Relaxed structures from a DFT study of a Ga dangling bond (backed by two As and one O) near the interface of Al2O3 on cation-terminated In0.5Ga0.5As(001)

They can include metastable forms and reference structures, such as a clean host or a free molecule. Learned potentials proposed many of the starting structures, and made any amorphous part.

A reaction's end (Al58As48Ga28H2In28O98), relaxed in HSE06:
262
Lattice="11.849 0 0 0 11.7451 0 0.4268 0.5867 31.418" pbc="T T T"
In 0.586 0.18 0.138
Ga 9.053 3.13 0.096
O 7.878 10.578 0.136
In 11.418 6.454 0.18
In 6.134 11.751 0.514
Ga 9.012 9.28 0.844
Ga 2.933 9.146 0.859
H 3.865 3.742 1.175
As 1.975 1.818 1.652
As 7.682 1.756 1.679
As 10.284 4.645 1.685
As 4.756 4.831 1.751
As 1.56 7.397 1.762
As 7.6 7.467 1.797
As 10.617 10.765 1.87
As 4.437 10.583 2.061
In 0.188 3.1 3.031
Ga 9.097 0.331 3.232
Ga 3.083 6.072 3.228
Ga 2.963 0.379 3.344
In 6.135 3.202 3.263
Ga 8.968 6.049 3.272
In 6.038 8.944 3.321
In 0.143 9.073 3.282
As 1.714 4.576 4.638
As 7.69 10.52 4.64
As 4.502 1.746 4.726
As 10.408 1.818 4.697
As 4.385 7.549 4.75
As 10.374 7.559 4.687
As 7.662 4.634 4.801
As 1.733 10.512 4.776
In 6.083 0.219 6.147
In 0.156 6.096 6.123
Ga 9.017 9.054 6.142
In 0.097 0.268 6.155
Ga 3.105 3.188 6.163
Ga 9.054 3.194 6.229
In 6.027 6.11 6.205
Ga 3.077 9.06 6.23
As 1.719 1.723 7.627
As 7.655 1.702 7.646
As 7.636 7.612 7.633
As 10.364 10.526 7.625
As 4.437 4.644 7.663
As 10.417 4.668 7.661
As 1.702 7.575 7.651
As 4.477 10.527 7.651
Ga 9.011 0.235 9.111
Ga 3.084 0.255 9.089
In 0.137 3.176 9.127
In 6.053 3.177 9.108
Ga 3.076 6.118 9.108
Ga 9.019 6.14 9.085
In 6.043 9.057 9.132
In 11.943 9.054 9.097
As 1.686 10.54 10.548
As 4.443 1.723 10.571
As 10.38 1.702 10.587
As 1.697 4.687 10.585
As 7.647 4.682 10.556
As 4.452 7.56 10.584
As 10.372 7.578 10.588
As 7.64 10.524 10.59
In 6.071 0.289 12.037
Ga 3.066 3.212 12.006
Ga 9.016 3.216 12.012
Ga 3.029 9.032 11.973
Ga 8.986 9.029 12.039
In 11.965 0.237 12.078
In 6.073 6.127 12.078
In 11.964 6.132 12.093
As 4.416 10.499 13.367
As 1.675 1.807 13.491
As 7.645 1.805 13.496
As 4.441 4.645 13.496
As 10.379 4.635 13.55
As 10.338 10.479 13.505
As 1.683 7.642 13.557
As 7.667 7.578 13.584
Ga 3.09 12.007 14.761
Ga 9.005 0.283 14.893
Ga 3.072 6.115 14.933
In 6.002 9.131 14.898
In 5.99 3.187 15.012
In 11.947 3.211 15.099
Ga 9.034 6.059 15.066
In 11.827 8.993 15.068
As 1.611 10.706 16.225
As 4.514 1.476 16.341
As 7.467 10.76 16.309
As 4.509 7.563 16.382
As 10.375 1.591 16.494
As 7.652 4.545 16.53
As 1.775 4.707 16.485
As 10.398 7.437 16.677
Ga 2.905 9.051 17.417
Ga 8.767 9.105 17.498
Ga 3.075 2.913 17.634
In 6.422 6.443 17.794
In 0.419 0.503 18.016
Ga 8.872 2.818 18.008
O 1.531 8.002 18.161
In 6.089 0.394 18.276
In 0.5 6.191 18.29
O 7.385 8.159 18.386
O 1.62 2.134 18.585
O 7.841 1.498 18.93
O 4.337 3.338 18.952
H 9.642 3.704 19.029
O 2.832 10.017 19.094
O 8.762 10.158 19.118
O 3.374 6.024 19.517
O 4.353 0.707 19.604
Al 1.365 8.988 19.591
Al 7.231 9.3 19.746
O 5.742 10.261 19.664
O 0.729 4.639 19.759
Al 4.582 4.843 19.793
O 6.068 5.839 19.784
O 11.523 9.354 19.846
O 11.654 11.781 19.938
Al 1.166 2.972 20.067
Al 10.203 10.649 20.124
Al 4.056 10.796 20.143
O 11.806 6.975 20.469
Al 4.391 2.254 20.578
Al 8.021 1.484 20.75
O 11.484 2.513 20.815
O 6.286 2.218 20.9
Al 3.109 6.821 20.994
O 2.284 8.33 20.951
O 9.584 0.497 21.11
O 2.614 2.945 21.086
Al 0.471 5.527 21.242
O 7.208 8.216 21.183
Al 6.212 6.72 21.349
Al 11.026 8.353 21.336
O 4.767 4.034 21.381
O 9.608 9.549 21.408
O 8.583 3.104 21.496
Al 11.438 0.855 21.621
O 3.211 10.634 21.797
Al 10.312 3.292 21.932
Al 6.725 3.693 21.908
O 7.357 11.941 21.924
O 2.135 5.675 21.993
O 4.566 6.939 21.979
O 4.321 1.209 22.178
O 10.975 4.916 22.228
O 6.946 5.446 22.345
O 1.266 0.933 22.384
Al 3.086 4.093 22.43
O 9.905 7.398 22.457
Al 8.507 8.559 22.483
O 0.358 9.055 22.525
Al 2.174 9.266 22.462
Al 5.999 1.097 22.616
Al 8.999 11.49 22.788
Al 2.888 12.119 22.821
O 10.885 11.444 23.011
O 11.022 2.319 23.237
O 6.545 2.698 23.354
Al 10.293 6.043 23.48
O 1.617 3.755 23.593
O 2.899 8.118 23.626
O 8.561 9.966 23.649
O 4.161 4.773 23.697
Al 1.045 2.072 23.776
Al 3.817 6.58 23.778
O 7.598 7.7 23.82
Al 11.825 10.233 23.806
O 8.86 1.148 23.943
Al 7.308 5.994 24.024
O 1.808 10.345 24.057
O 8.964 5.19 24.229
O 6.181 0.473 24.397
O 2.81 1.299 24.364
O 11.764 6.373 24.426
Al 7.361 1.772 24.585
Al 1.188 5.118 24.7
O 5.263 6.824 24.746
Al 10.314 1.68 24.892
Al 2.414 8.993 25.085
Al 8.177 8.958 25.081
O 12.097 1.482 25.23
Al 5.04 4.724 25.248
O 6.801 4.812 25.231
O 2.626 5.96 25.237
O 11.044 9.578 25.234
O 6.353 9.578 25.396
O 9.48 7.589 25.53
O 10.226 3.36 25.743
Al 8.528 4.159 25.705
Al 11.414 7.79 25.693
Al 3.701 1.514 25.885
Al 5.396 8.187 25.888
Al 6.09 11.258 25.898
O 7.841 2.533 26.033
O 4.598 3.095 26
O 1.261 8.329 26.206
O 3.731 8.788 26.213
O 9.76 0.522 26.294
O 1.046 4.31 26.283
O 4.595 11.887 26.579
O 8.597 9.73 26.665
Al 10.295 10.528 26.69
Al 0.757 1.065 26.826
O 4.516 5.411 26.91
Al 11.409 3.644 27.021
Al 2.61 5.155 26.965
O 11.153 6.619 27.039
Al 9.39 6.686 27.042
O 2.396 1.563 27.123
O 6.554 7.506 27.082
O 12.135 11.192 27.054
O 8.708 5.088 27.228
O 6.957 12.096 27.25
Al 8.468 1.331 27.39
Al 2.594 8.13 27.593
Al 4.848 3.727 27.751
O 11.561 2.068 27.863
O 1.911 6.464 27.994
Al 7.627 8.882 28.01
Al 5.588 6.383 28.142
O 10.813 9.527 28.215
O 3.085 3.921 28.265
O 8.852 7.511 28.439
O 4.153 7.603 28.414
O 6.051 9.746 28.408
Al 5.413 12.19 28.39
O 4.869 2.179 28.546
O 8.66 2.719 28.511
O 6.248 4.68 28.477
Al 12.078 6.186 28.463
O 11.575 4.496 28.563
Al 0.39 10.435 28.613
Al 7.99 4.284 28.705
O 1.977 9.551 28.69
Al 3.042 1.994 28.767
O 9.269 12.125 28.873
O 3.677 11.962 29.158
Al 10.677 1.35 29.264
Al 9.983 8.515 29.442
Al 5.202 8.615 29.412
O 8.432 9.558 29.479
O 11.394 7.251 29.612
O 11.872 11.794 29.743
O 6.193 7.173 29.75
Al 3.027 10.51 29.776
Al 8.079 11.208 29.793
O 1.712 2.311 29.921
Al 0.504 3.612 29.928
O 6.507 12.058 29.867
Ga 3.033 5.325 30.307
O 8.327 4.795 30.429
O 10.858 2.698 30.537
O 1.144 5.108 30.608
O 4.2 9.425 30.57
O 10.421 8.772 31.174
O 2.167 10.786 31.276
In 7.066 6.315 31.399
